Monoclinic Y2Ni6Al3Tl from first principles

This crystal was built from YCu3Al2 (Cmmm; itself a constructed crystal) by replacing Cu by Ni, then replacing 25% of the Al by Tl in an ordered pattern.

Structure relaxed by r2SCAN in the program VASP. Relaxed separately: the machine-learned potential PET-OMat-S.

Computing times, on virtual CPUs of a shared Intel Xeon server
Method | k-points | One run
r2SCAN (VASP) | 7×7×7 | 8.4 min on 16 CPUs
TM (VASP) | 7×7×7 | 20 min on 8 CPUs
PET-OMat-S | n/a | under 1 s on 1 CPU
One run is the wall time to compute the 12-atom cell from scratch, at fixed geometry with those k-points, plus any analysis of its bands, orbitals and charges, which differs between methods.

The properties listed below are for a state with no moment on Ni. The density of states is a broadened average over interpolated bands, and can be 20% or more from the value at the Fermi level itself.

Property | r2SCAN | PET-OMat-S
Formation energy (eV/atom) | −0.451 | −0.453
Volume per atom (Å³) | 15.43 | 15.70
Bulk modulus (GPa) | n/a | 117
Density of states within 0.4 eV of E_F (states/eV per atom) | 0.72 | n/a

It has no band gap in r2SCAN, and the states at the Fermi level are mainly Ni d.

At 0 K, PET-OMat-S finds no imaginary vibration in a supercell of 24 atoms.

The crystal is monoclinic (C2/m). Its primitive cell in extended XYZ format, in Å:
12
Lattice="-5.2967 0.0896 0 2.7214 -4.3301 4.0803 2.5754 4.2405 4.0803" pbc="T T T"
Tl 1.288 2.12 2.04
Al -1.288 -2.12 2.04
Al 1.361 -2.165 2.04
Al -1.361 2.165 2.04
Ni -2.47 -0.007 2.04
Ni 2.47 0.007 6.121
Ni -0.191 2.915 4.13
Ni 2.53 -1.415 4.03
Ni 0.191 -2.915 4.03
Ni -2.53 1.415 4.13
Y 0 0 0
Y 0 0 4.08